Relaxed crystal structures

Ba2AuInO4 (P4/mmm), relaxed in r2SCAN:
{"group": "P4/mmm", "cell": {"a": 4.159, "c": 8.534}, "sites": [["Ba", "2g", 0, 0, 0.2753], ["Au", "1c", 0.5, 0.5, 0], ["In", "1d", 0.5, 0.5, 0.5], ["O", "2e", 0, 0.5, 0.5], ["O", "2h", 0.5, 0.5, 0.2343]]}

RbAuO(O2) (C2/c), relaxed in r2SCAN:
{"group": "C2/c", "cell": {"a": 4.854, "b": 13.979, "c": 6.623, "beta": 114.24}, "sites": [["Rb", "4e", 0, 0.6797, 0.25], ["Au", "4a", 0, 0, 0], ["O", "4e", 0, 0.0794, 0.25], ["O", "8f", 0.0866, 0.8809, 0.1846]]}

Rb8Pd3Au2O6 (Pmmm), relaxed in r2SCAN:
{"group": "Pmmm", "cell": {"a": 5.238, "b": 10.782, "c": 9.02}, "sites": [["Pd", "1a", 0, 0, 0], ["Pd", "2q", 0, 0, 0.332], ["O", "4u", 0, 0.1257, 0.165], ["O", "2n", 0, 0.1323, 0.5], ["Rb", "2o", 0.5, 0.17, 0], ["Rb", "2p", 0.5, 0.1568, 0.5], ["Rb", "4u", 0, 0.3312, 0.2868], ["Au", "1f", 0.5, 0.5, 0], ["Au", "1h", 0.5, 0.5, 0.5]]}

Na2BiAuO4 (C2/m), relaxed in r2SCAN:
{"group": "C2/m", "cell": {"a": 10.778, "b": 3.247, "c": 6.924, "beta": 95.04}, "sites": [["Bi", "2a", 0, 0, 0], ["Au", "2c", 0, 0, 0.5], ["Na", "4i", 0.7471, 0, 0.2297], ["O", "4i", 0.6197, 0, 0.9208], ["O", "4i", 0.1015, 0, 0.2712]]}

K2BiAuO4 (C2/m), relaxed in r2SCAN:
{"group": "C2/m", "cell": {"a": 11.921, "b": 3.319, "c": 7.093, "beta": 95.34}, "sites": [["Bi", "2a", 0, 0, 0], ["Au", "2c", 0, 0, 0.5], ["K", "4i", 0.7535, 0, 0.2504], ["O", "4i", 0.6088, 0, 0.9305], ["O", "4i", 0.0862, 0, 0.2714]]}

Rb2BiAuO4 (P-1), relaxed in r2SCAN:
{"group": "P-1", "cell": {"a": 5.901, "b": 11.376, "c": 5.969, "alpha": 105.74, "beta": 109.09, "gamma": 99.07}, "sites": [["Au", "1c", 0, 0.5, 0], ["Au", "1g", 0, 0.5, 0.5], ["Bi", "2i", 0.0856, 0.9492, 0.2527], ["Rb", "2i", 0.6368, 0.1757, 0.1901], ["Rb", "2i", 0.3678, 0.3164, 0.6733], ["O", "2i", 0.1343, 0.1193, 0.1858], ["O", "2i", 0.2439, 0.0572, 0.6884], ["O", "2i", 0.7712, 0.4187, 0.1349], ["O", "2i", 0.8553, 0.3795, 0.6416]]}

K2BiAuO4 (P-1), relaxed in r2SCAN:
{"group": "P-1", "cell": {"a": 5.581, "b": 10.762, "c": 5.955, "alpha": 107.32, "beta": 109.95, "gamma": 96.32}, "sites": [["Au", "1c", 0, 0.5, 0], ["Au", "1g", 0, 0.5, 0.5], ["Bi", "2i", 0.0907, 0.9421, 0.2492], ["K", "2i", 0.6316, 0.1763, 0.1894], ["K", "2i", 0.3755, 0.3099, 0.674], ["O", "2i", 0.1413, 0.1236, 0.1945], ["O", "2i", 0.2581, 0.056, 0.6939], ["O", "2i", 0.7627, 0.4141, 0.129], ["O", "2i", 0.8601, 0.3714, 0.6371]]}

Na2BiAuO4 (P-1), relaxed in r2SCAN:
{"group": "P-1", "cell": {"a": 4.946, "b": 10.098, "c": 5.871, "alpha": 109.33, "beta": 112.84, "gamma": 94.01}, "sites": [["Au", "1c", 0, 0.5, 0], ["Au", "1g", 0, 0.5, 0.5], ["Bi", "2i", 0.0977, 0.9274, 0.2379], ["Na", "2i", 0.6359, 0.1718, 0.2003], ["Na", "2i", 0.3801, 0.2837, 0.6666], ["O", "2i", 0.1598, 0.1304, 0.2181], ["O", "2i", 0.307, 0.0555, 0.7182], ["O", "2i", 0.7579, 0.3849, 0.1062], ["O", "2i", 0.9005, 0.3524, 0.6346]]}
